Relaxed crystal structures

As4S (Pmma), relaxed in r2SCAN+rVV10:
{"group": "Pmma", "cell": {"a": 10.949, "b": 3.625, "c": 6.543}, "sites": [["As", "4i", 0.9604, 0, 0.3248], ["As", "4j", 0.0945, 0.5, 0.192], ["S", "2f", 0.25, 0.5, 0.4185]]}

Ga2AsS2 (P-3m1), relaxed in r2SCAN+rVV10:
{"group": "P-3m1", "cell": {"a": 3.578, "c": 20.318}, "sites": [["As", "2d", "1/3", "2/3", 0.0337], ["S", "2d", "1/3", "2/3", 0.8045], ["Ga", "2d", "1/3", "2/3", 0.2484], ["Ga", "2d", "1/3", "2/3", 0.3684], ["S", "2d", "1/3", "2/3", 0.5789]]}

Ge3As2S3 (Pmn21), relaxed in r2SCAN+rVV10:
{"group": "Pmn2_1", "cell": {"a": 3.622, "b": 21.397, "c": 4.487}, "sites": [["Ge", "2a", 0, 0.3075, 0.0006], ["Ge", "2a", 0, 0.8163, 0], ["Ge", "2a", 0, 0.062, 0.2322], ["S", "2a", 0, 0.1979, 0.8547], ["S", "2a", 0, 0.7067, 0.8543], ["S", "2a", 0, 0.9522, 0.378], ["As", "2a", 0, 0.444, 0.3982], ["As", "2a", 0, 0.5565, 0.2702]]}

TlSbAs4S2 (Pc), relaxed in r2SCAN+rVV10:
{"group": "Pc", "cell": {"a": 6.067, "b": 11.492, "c": 5.996, "beta": 104.08}, "sites": [["Tl", "2a", 0.559, 0.1515, 0.441], ["Sb", "2a", 0.0027, 0.1173, 0.0396], ["S", "2a", 0.077, 0.0931, 0.4755], ["S", "2a", 0.6025, 0.1124, 0.9314], ["As", "2a", 0.8333, 0.3978, 0.183], ["As", "2a", 0.3353, 0.3959, 0.6755], ["As", "2a", 0.9127, 0.3962, 0.6107], ["As", "2a", 0.4096, 0.397, 0.1025]]}
